Relaxed structures from a DFT study of H at the coincidence interface of Ru(0001) with bcc Ta(110)

They can include metastable forms and reference structures, such as a clean host or a free molecule. Learned potentials proposed many of the starting structures, and made any amorphous part.

A periodic cell (HRu83Ta40), relaxed in r2SCAN with the first 22 atoms held:
124
Lattice="-4.0563 7.0257 0 -6.7605 -7.0257 0 -0.5443 -0.341 24.4468" pbc="T T T"
Ta -5.84 -5.061 20.402
Ta -8.843 -3.606 20.443
Ta -6.482 -2.196 20.449
Ta -9.472 -0.865 20.43
Ta -4.063 -0.865 20.43
Ta -7.08 0.648 20.432
Ta -1.671 0.648 20.432
Ta -4.488 1.965 20.402
Ta -7.491 3.42 20.443
Ta -5.131 4.83 20.449
Ru -6.695 -4.581 22.696
Ru -5.197 -2.349 22.712
Ru -7.977 -2.241 22.729
Ru -2.569 -2.241 22.729
Ru -9.255 0.135 22.736
Ru -3.846 0.135 22.736
Ru -7.994 2.344 22.735
Ru -2.585 2.344 22.735
Ru -5.344 2.445 22.696
Ru -3.846 4.677 22.712
Ru -6.494 -0.021 22.759
Ru -1.085 -0.021 22.759
Ru -6.057 -5.835 0.431
Ru -7.44 -3.494 0.422
Ru -4.728 -3.517 0.418
Ru -6.058 -1.182 0.428
Ru -8.773 -1.149 0.423
Ru -3.366 -1.149 0.427
Ru -7.389 1.17 0.449
Ru -4.705 1.191 0.432
Ru -6.089 3.531 0.427
Ru -3.376 3.508 0.417
Ru -4.705 5.845 0.432
Ru -1.982 1.169 0.451
Ru -6.082 -4.272 2.537
Ru -7.429 -1.939 2.543
Ru -4.718 -1.946 2.532
Ru -2.022 -1.939 2.534
Ru -8.774 0.405 2.536
Ru -6.068 0.395 2.542
Ru -3.367 0.404 2.539
Ru -0.659 0.396 2.542
Ru -7.433 2.742 2.539
Ru -2.024 2.744 2.533
Ru -4.731 2.752 2.541
Ru -3.366 5.08 2.53
Ru -6.088 -5.834 4.676
Ru -7.442 -3.498 4.683
Ru -4.74 -3.495 4.7
Ru -8.793 -1.151 4.681
Ru -6.088 -1.153 4.683
Ru -3.386 -1.154 4.684
Ru -7.443 1.188 4.694
Ru -4.736 1.19 4.682
Ru -2.037 1.188 4.681
Ru -6.09 3.529 4.692
Ru -3.386 3.528 4.691
Ru -4.736 5.873 4.681
Ru -6.097 -4.267 6.831
Ru -7.445 -1.93 6.826
Ru -4.75 -1.926 6.837
Ru -2.038 -1.935 6.821
Ru -8.813 0.414 6.824
Ru -6.107 0.408 6.834
Ru -3.399 0.409 6.834
Ru -0.702 0.424 6.826
Ru -7.461 2.759 6.845
Ru -4.743 2.75 6.838
Ru -2.045 2.763 6.837
Ru -3.395 5.096 6.82
Ru -6.145 -5.82 8.927
Ru -7.45 -3.451 8.931
Ru -8.773 -1.15 8.893
Ru -3.377 -1.156 8.928
Ru -7.488 1.199 8.944
Ru -4.769 1.179 8.939
Ru -2.079 1.22 8.94
Ru -6.104 3.519 8.936
Ru -3.405 3.55 8.945
Ru -4.765 5.899 8.918
Ru -4.77 -3.462 8.956
Ru -6.141 -1.153 8.953
H -7.456 -3.129 10.807
Ru -8.893 0.362 11.022
Ru -6.007 5.034 11.038
Ru -3.363 5.178 11.023
Ru -6.038 -4.346 11.145
Ru -4.723 -1.86 11.106
Ru -3.46 0.37 11.08
Ru -6.21 0.453 11.106
Ru -0.794 0.473 11.099
Ru -4.73 2.675 11.089
Ru -7.496 2.804 11.103
Ru -2.093 2.831 11.158
Ta -7.842 -1.571 13.05
Ta -8.301 1.213 13.344
Ta -3.529 4.064 13.336
Ta -7.318 -4.395 13.388
Ta -4.877 -3.013 13.363
Ta -2.545 -1.443 13.385
Ta -10.754 -0.177 13.371
Ta -5.364 -0.153 13.376
Ta -2.978 1.323 13.391
Ta -5.994 2.739 13.36
Ta -5.842 -5.046 15.716
Ta -8.83 -3.654 15.713
Ta -6.437 -2.231 15.656
Ta -9.333 -0.848 15.652
Ta -3.985 -0.823 15.729
Ta -6.922 0.565 15.731
Ta -4.523 2.011 15.74
Ta -7.47 3.383 15.728
Ta -5.049 4.807 15.719
Ta -1.512 0.571 15.752
Ta -7.358 -4.339 18.041
Ta -7.914 -1.541 18.044
Ta -4.96 -2.914 18.056
Ta -2.505 -1.526 18.071
Ta -10.895 -0.111 18.056
Ta -5.506 -0.11 18.058
Ta -8.454 1.289 18.062
Ta -3.05 1.293 18.077
Ta -6.009 2.701 18.054
Ta -3.598 4.115 18.06

A slab (HRu84Ta40), relaxed in r2SCAN with the first 22 atoms held:
125
Lattice="-4.0563 7.0257 0 -6.7605 -7.0257 0 0 0 34.99" pbc="T T F"
Ta -5.84 -5.061 13.443
Ta -4.488 1.965 13.443
Ta -6.482 -2.196 13.49
Ta -9.472 -0.865 13.47
Ta -4.063 -0.865 13.47
Ta -7.08 0.648 13.472
Ta -1.671 0.648 13.472
Ta -7.491 3.42 13.483
Ta -2.083 3.42 13.483
Ta -5.131 4.83 13.49
Ru -6.695 -4.581 15.737
Ru -5.344 2.445 15.737
Ru -5.197 -2.349 15.753
Ru -7.977 -2.241 15.77
Ru -2.569 -2.241 15.77
Ru -6.494 -0.021 15.8
Ru -1.085 -0.021 15.8
Ru -9.255 0.135 15.776
Ru -3.846 0.135 15.776
Ru -7.994 2.344 15.776
Ru -2.585 2.344 15.776
Ru -3.846 4.677 15.753
H -4.824 5.403 5.414
Ta -7.434 -4.287 6.493
Ta -4.982 -2.909 6.494
Ta -7.95 -1.49 6.515
Ta -2.526 -1.531 6.469
Ta -5.49 -0.132 6.5
Ta -0.096 -0.077 6.51
Ta -8.491 1.32 6.499
Ta -3.069 1.298 6.505
Ta -6.076 2.652 6.505
Ta -3.638 4.104 6.461
Ta -5.109 4.809 8.748
Ta -5.919 -5.007 8.767
Ta -3.484 -3.613 8.752
Ta -6.465 -2.21 8.775
Ta -9.443 -0.802 8.769
Ta -4.028 -0.809 8.771
Ta -6.999 0.593 8.764
Ta -1.587 0.6 8.77
Ta -4.564 2.003 8.761
Ta -2.137 3.411 8.763
Ta -7.393 -4.322 11.093
Ta -4.981 -2.902 11.107
Ta -7.946 -1.514 11.11
Ta -2.53 -1.52 11.105
Ta -5.527 -0.098 11.11
Ta -0.117 -0.095 11.107
Ta -8.485 1.305 11.114
Ta -3.077 1.304 11.107
Ta -6.039 2.7 11.086
Ta -3.634 4.125 11.103
Ru -6.586 -6.182 17.916
Ru -5.257 -3.866 17.904
Ru -7.969 -3.842 17.913
Ru -9.303 -1.496 17.91
Ru -6.585 -1.531 17.915
Ru -3.895 -1.496 17.91
Ru -7.917 0.821 17.933
Ru -5.234 0.844 17.916
Ru -2.508 0.821 17.933
Ru -6.617 3.184 17.913
Ru -3.905 3.16 17.904
Ru -5.233 5.495 17.916
Ru -6.601 -4.624 20.021
Ru -7.949 -2.289 20.017
Ru -5.237 -2.296 20.016
Ru -2.541 -2.289 20.018
Ru -6.585 0.044 20.026
Ru -1.176 0.045 20.026
Ru -9.294 0.053 20.022
Ru -3.885 0.053 20.022
Ru -7.949 2.392 20.02
Ru -5.249 2.401 20.021
Ru -2.541 2.392 20.02
Ru -3.885 4.73 20.016
Ru -6.592 -6.193 22.156
Ru -7.946 -3.853 22.162
Ru -5.242 -3.852 22.162
Ru -9.299 -1.509 22.159
Ru -6.592 -1.511 22.156
Ru -3.89 -1.509 22.158
Ru -7.944 0.831 22.158
Ru -5.24 0.833 22.156
Ru -2.536 0.831 22.158
Ru -6.594 3.173 22.162
Ru -3.89 3.174 22.162
Ru -5.24 5.514 22.156
Ru -6.593 -4.632 24.306
Ru -7.945 -2.29 24.304
Ru -5.241 -2.289 24.304
Ru -2.537 -2.29 24.304
Ru -9.296 0.051 24.305
Ru -6.593 0.052 24.305
Ru -3.888 0.052 24.304
Ru -1.185 0.052 24.305
Ru -7.945 2.394 24.305
Ru -5.241 2.394 24.306
Ru -2.537 2.394 24.305
Ru -3.889 4.736 24.304
Ru -6.594 -6.193 26.437
Ru -7.946 -3.851 26.439
Ru -5.241 -3.852 26.438
Ru -9.297 -1.509 26.44
Ru -6.593 -1.51 26.44
Ru -3.889 -1.509 26.44
Ru -7.946 0.832 26.44
Ru -5.242 0.833 26.437
Ru -2.537 0.832 26.44
Ru -6.594 3.174 26.439
Ru -3.889 3.174 26.438
Ru -5.241 5.516 26.44
Ru -6.593 -4.632 28.483
Ru -7.946 -2.29 28.483
Ru -5.242 -2.29 28.483
Ru -2.537 -2.29 28.483
Ru -9.3 0.051 28.483
Ru -6.595 0.05 28.483
Ru -3.891 0.051 28.483
Ru -1.186 0.05 28.483
Ru -7.946 2.393 28.483
Ru -5.241 2.394 28.483
Ru -2.538 2.393 28.483
Ru -3.89 4.736 28.483

A slab (HRu84Ta40), relaxed in r2SCAN with the first 22 atoms held:
125
Lattice="-4.0563 7.0257 0 -6.7605 -7.0257 0 0 0 34.99" pbc="T T F"
Ta -5.84 -5.061 13.443
Ta -4.488 1.965 13.443
Ta -6.482 -2.196 13.49
Ta -9.472 -0.865 13.47
Ta -4.063 -0.865 13.47
Ta -7.08 0.648 13.472
Ta -1.671 0.648 13.472
Ta -7.491 3.42 13.483
Ta -2.083 3.42 13.483
Ta -5.131 4.83 13.49
Ru -6.695 -4.581 15.737
Ru -5.344 2.445 15.737
Ru -5.197 -2.349 15.753
Ru -7.977 -2.241 15.77
Ru -2.569 -2.241 15.77
Ru -6.494 -0.021 15.8
Ru -1.085 -0.021 15.8
Ru -9.255 0.135 15.776
Ru -3.846 0.135 15.776
Ru -7.994 2.344 15.776
Ru -2.585 2.344 15.776
Ru -3.846 4.677 15.753
Ta -7.412 -4.319 6.499
Ta -4.973 -2.915 6.499
Ta -7.949 -1.506 6.504
Ta -2.54 -1.506 6.504
Ta -5.511 -0.104 6.498
Ta -0.103 -0.104 6.498
Ta -8.49 1.303 6.502
Ta -3.082 1.303 6.502
Ta -6.059 2.706 6.499
Ta -3.621 4.111 6.499
Ta -5.918 -5.018 8.765
Ta -3.484 -3.614 8.759
Ta -6.462 -2.211 8.764
Ta -9.44 -0.806 8.764
Ta -4.031 -0.806 8.764
Ta -7.001 0.597 8.765
Ta -1.593 0.597 8.765
Ta -4.566 2.008 8.765
Ta -2.132 3.411 8.759
Ta -5.11 4.814 8.764
Ta -7.392 -4.326 11.09
Ta -4.983 -2.902 11.107
Ta -7.942 -1.519 11.108
Ta -2.534 -1.519 11.108
Ta -5.527 -0.098 11.108
Ta -0.119 -0.098 11.108
Ta -8.488 1.304 11.11
Ta -3.08 1.304 11.11
Ta -6.04 2.7 11.09
Ta -3.631 4.124 11.107
Ru -6.586 -6.182 17.916
Ru -5.257 -3.866 17.905
Ru -7.969 -3.842 17.913
Ru -9.303 -1.496 17.91
Ru -6.585 -1.531 17.915
Ru -3.895 -1.496 17.911
Ru -7.917 0.821 17.933
Ru -5.234 0.844 17.916
Ru -2.508 0.821 17.934
Ru -6.617 3.184 17.913
Ru -3.905 3.16 17.904
Ru -5.233 5.495 17.916
Ru -6.601 -4.625 20.021
Ru -7.949 -2.289 20.017
Ru -5.236 -2.296 20.016
Ru -2.541 -2.289 20.018
Ru -6.585 0.045 20.026
Ru -1.177 0.044 20.027
Ru -9.294 0.052 20.022
Ru -3.885 0.052 20.022
Ru -7.949 2.392 20.02
Ru -5.25 2.4 20.022
Ru -2.541 2.392 20.019
Ru -3.885 4.73 20.016
Ru -6.591 -6.193 22.155
Ru -7.946 -3.854 22.161
Ru -5.241 -3.853 22.161
Ru -9.298 -1.509 22.157
Ru -6.592 -1.51 22.155
Ru -3.89 -1.509 22.158
Ru -7.943 0.831 22.16
Ru -5.241 0.833 22.159
Ru -2.537 0.831 22.157
Ru -6.594 3.17 22.165
Ru -3.891 3.174 22.16
Ru -5.24 5.513 22.155
Ru -6.593 -4.633 24.302
Ru -7.946 -2.291 24.301
Ru -5.238 -2.288 24.299
Ru -2.537 -2.291 24.307
Ru -9.296 0.051 24.308
Ru -6.594 0.05 24.312
Ru -3.888 0.051 24.308
Ru -1.184 0.052 24.303
Ru -7.946 2.394 24.311
Ru -5.241 2.394 24.311
Ru -2.537 2.393 24.3
Ru -3.889 4.737 24.301
Ru -6.593 -6.191 26.435
Ru -7.946 -3.853 26.442
Ru -5.247 -3.846 26.431
Ru -9.298 -1.511 26.44
Ru -6.592 -1.519 26.433
Ru -3.89 -1.51 26.437
Ru -7.946 0.832 26.447
Ru -5.242 0.832 26.444
Ru -2.537 0.835 26.437
Ru -6.594 3.174 26.446
Ru -3.883 3.176 26.43
Ru -5.24 5.515 26.436
Ru -6.595 -4.635 28.482
Ru -7.949 -2.289 28.482
Ru -5.236 -2.286 28.482
Ru -2.536 -2.276 28.48
Ru -9.31 0.043 28.482
Ru -6.595 0.039 28.503
Ru -3.879 0.044 28.48
Ru -1.186 0.053 28.479
Ru -7.955 2.4 28.504
Ru -5.233 2.4 28.503
Ru -2.536 2.388 28.482
Ru -3.894 4.737 28.481
H -6.593 1.609 29.564

A slab (HRu84Ta40), relaxed in r2SCAN with the first 22 atoms held:
125
Lattice="-4.0563 7.0257 0 -6.7605 -7.0257 0 0 0 34.99" pbc="T T F"
Ta -5.84 -5.061 13.443
Ta -4.488 1.965 13.443
Ta -6.482 -2.196 13.49
Ta -9.472 -0.865 13.47
Ta -4.063 -0.865 13.47
Ta -7.08 0.648 13.472
Ta -1.671 0.648 13.472
Ta -7.491 3.42 13.483
Ta -2.083 3.42 13.483
Ta -5.131 4.83 13.49
Ru -6.695 -4.581 15.737
Ru -5.344 2.445 15.737
Ru -5.197 -2.349 15.753
Ru -7.977 -2.241 15.77
Ru -2.569 -2.241 15.77
Ru -6.494 -0.021 15.8
Ru -1.085 -0.021 15.8
Ru -9.255 0.135 15.776
Ru -3.846 0.135 15.776
Ru -7.994 2.344 15.776
Ru -2.585 2.344 15.776
Ru -3.846 4.677 15.753
Ta -7.412 -4.319 6.499
Ta -4.973 -2.915 6.499
Ta -7.949 -1.506 6.504
Ta -2.54 -1.506 6.504
Ta -5.511 -0.104 6.499
Ta -0.103 -0.104 6.499
Ta -8.49 1.303 6.502
Ta -3.082 1.303 6.502
Ta -6.06 2.706 6.499
Ta -3.621 4.111 6.499
Ta -5.918 -5.018 8.765
Ta -3.484 -3.614 8.759
Ta -6.462 -2.211 8.764
Ta -9.44 -0.806 8.764
Ta -4.031 -0.806 8.764
Ta -7.001 0.597 8.765
Ta -1.593 0.597 8.765
Ta -4.566 2.008 8.765
Ta -2.132 3.412 8.759
Ta -5.11 4.814 8.764
Ta -7.392 -4.326 11.09
Ta -4.983 -2.902 11.107
Ta -7.943 -1.519 11.108
Ta -2.534 -1.519 11.108
Ta -5.527 -0.098 11.109
Ta -0.119 -0.098 11.108
Ta -8.488 1.304 11.11
Ta -3.08 1.304 11.111
Ta -6.04 2.7 11.09
Ta -3.631 4.124 11.107
Ru -6.586 -6.182 17.916
Ru -5.257 -3.866 17.904
Ru -7.969 -3.842 17.913
Ru -9.303 -1.496 17.91
Ru -6.585 -1.531 17.915
Ru -3.895 -1.496 17.911
Ru -7.916 0.821 17.931
Ru -5.234 0.844 17.916
Ru -2.508 0.82 17.933
Ru -6.617 3.184 17.912
Ru -3.905 3.16 17.905
Ru -5.233 5.495 17.915
Ru -6.601 -4.625 20.02
Ru -7.948 -2.289 20.016
Ru -5.236 -2.296 20.017
Ru -2.541 -2.29 20.017
Ru -6.585 0.045 20.025
Ru -1.176 0.044 20.026
Ru -9.293 0.053 20.021
Ru -3.885 0.052 20.022
Ru -7.949 2.391 20.018
Ru -5.249 2.401 20.02
Ru -2.541 2.392 20.019
Ru -3.885 4.73 20.016
Ru -6.59 -6.194 22.156
Ru -7.945 -3.853 22.16
Ru -5.241 -3.853 22.161
Ru -9.297 -1.508 22.158
Ru -6.592 -1.51 22.156
Ru -3.89 -1.509 22.159
Ru -7.944 0.831 22.161
Ru -5.241 0.832 22.156
Ru -2.536 0.83 22.155
Ru -6.595 3.171 22.162
Ru -3.891 3.174 22.16
Ru -5.239 5.514 22.155
Ru -6.594 -4.632 24.303
Ru -7.945 -2.291 24.301
Ru -5.241 -2.29 24.304
Ru -2.536 -2.291 24.302
Ru -9.296 0.051 24.31
Ru -6.593 0.051 24.311
Ru -3.888 0.053 24.303
Ru -1.184 0.052 24.304
Ru -7.945 2.395 24.31
Ru -5.241 2.394 24.304
Ru -2.536 2.395 24.301
Ru -3.887 4.737 24.303
Ru -6.596 -6.191 26.433
Ru -7.946 -3.852 26.442
Ru -5.242 -3.85 26.432
Ru -9.297 -1.513 26.435
Ru -6.593 -1.513 26.435
Ru -3.887 -1.508 26.431
Ru -7.945 0.833 26.443
Ru -5.239 0.834 26.434
Ru -2.536 0.834 26.436
Ru -6.592 3.176 26.436
Ru -3.889 3.174 26.437
Ru -5.241 5.516 26.436
Ru -6.602 -4.626 28.481
Ru -7.947 -2.301 28.48
Ru -5.238 -2.287 28.475
Ru -2.543 -2.291 28.475
Ru -9.32 0.039 28.508
Ru -6.574 0.039 28.508
Ru -3.897 0.05 28.476
Ru -1.178 0.055 28.477
Ru -7.944 2.417 28.51
Ru -5.231 2.398 28.48
Ru -2.54 2.388 28.484
Ru -3.885 4.743 28.478
H -7.95 0.831 29.541
